Relaxed structures: P21/c Bi2O3(010) on R-3m Sb2Te3(0001)

2 cells of Bi2O3(010) on 5 of Sb2Te3(0001), with [001] along [10-10]; the film is strained by +3.0% and −4.4% in the plane and +1.6% along its normal. The learned potential PET-MAD placed the film on the substrate, for up to three pairs of terminations. DFT then relaxed up to 6 Å on each side of the interface, with the rest of the substrate held and the rest of the film rigid, and the same atoms of each slab alone.

The strained slab of P21/c Bi2O3(010) alone (40 Bi and 60 O atoms), relaxed in r2SCAN+rVV10:
100
Lattice="0 7.4168 0 -10.7052 -3.7084 0 0 0 33.6" pbc="T T F"
O -1.727 2.437 6.996
O -7.079 4.291 6.997
Bi -8.535 -1.63 7.08
Bi -3.183 3.932 7.078
O -9.923 -2.803 8.162
Bi -5.629 0.496 8.25
O -4.569 2.76 8.162
Bi -0.278 6.06 8.25
O -9.909 0.017 8.436
O -4.555 5.579 8.436
O -7.363 -0.957 8.757
O -2.013 4.606 8.756
Bi -0.842 2.155 8.894
Bi -6.194 4.008 8.895
O -1.793 -0.093 9.051
O -7.144 1.761 9.051
O -4.728 0.367 10.141
Bi -8.661 0.471 10.089
O -10.081 2.221 10.14
Bi -3.309 6.034 10.091
O -10.027 -1.494 11.087
O -4.675 4.068 11.087
Bi -3.294 2.4 11.191
Bi -8.646 4.254 11.19
O -7.198 -1.894 12.284
O -1.845 3.668 12.284
Bi -6.087 0.351 12.372
Bi -0.735 5.914 12.372
O -1.917 0.859 12.507
O -7.27 2.713 12.507
O -4.463 1.884 12.912
O -9.816 3.738 12.912
O -4.536 -0.924 13.133
O -9.888 0.93 13.133
Bi -0.295 2.405 13.07
Bi -5.648 4.26 13.07
Bi -3.083 0.372 14.245
Bi -8.436 2.227 14.245
O -7.027 0.529 14.379
O -1.674 6.091 14.379
O -1.673 2.387 15.132
O -7.025 4.241 15.132
Bi -8.436 -1.479 15.268
Bi -3.083 4.083 15.268
O -9.892 -2.779 16.378
Bi -5.647 0.554 16.442
O -4.539 2.784 16.378
Bi -0.294 6.116 16.442
O -9.816 0.031 16.6
O -4.463 5.594 16.6
O -7.27 -0.994 17.006
O -1.918 4.568 17.006
O -1.845 -0.04 17.227
O -7.198 1.814 17.227
Bi -0.731 2.192 17.162
Bi -6.084 4.046 17.162
Bi -8.647 0.516 18.337
Bi -3.294 6.079 18.337
O -4.707 0.357 18.471
O -10.06 2.211 18.471
O -10.06 -1.498 19.226
O -4.707 4.065 19.226
Bi -3.295 2.371 19.36
Bi -8.648 4.225 19.36
O -7.197 -1.894 20.47
Bi -6.083 0.338 20.535
O -1.844 3.668 20.47
Bi -0.73 5.901 20.535
O -1.917 0.859 20.693
O -7.27 2.713 20.693
O -4.463 1.884 21.098
O -9.816 3.738 21.098
O -4.536 -0.924 21.319
O -9.888 0.93 21.319
Bi -0.295 2.405 21.255
Bi -5.648 4.26 21.255
Bi -3.084 0.347 22.412
Bi -8.437 2.201 22.412
O -7.053 0.522 22.528
O -1.701 6.085 22.528
Bi -8.427 -1.421 23.521
O -1.653 2.376 23.453
Bi -3.075 4.142 23.521
O -7.006 4.23 23.453
O -9.954 -2.723 24.537
O -4.602 2.839 24.537
Bi -5.536 0.607 24.716
Bi -0.184 6.17 24.716
O -9.719 0.003 24.858
O -4.366 5.566 24.858
O -7.165 -0.991 25.17
O -1.812 4.572 25.17
Bi -0.757 2.259 25.359
Bi -6.11 4.113 25.359
O -1.807 -0.009 25.459
O -7.159 1.845 25.459
Bi -8.556 0.675 26.539
Bi -3.204 6.238 26.539
O -4.645 0.324 26.618
O -9.998 2.178 26.618
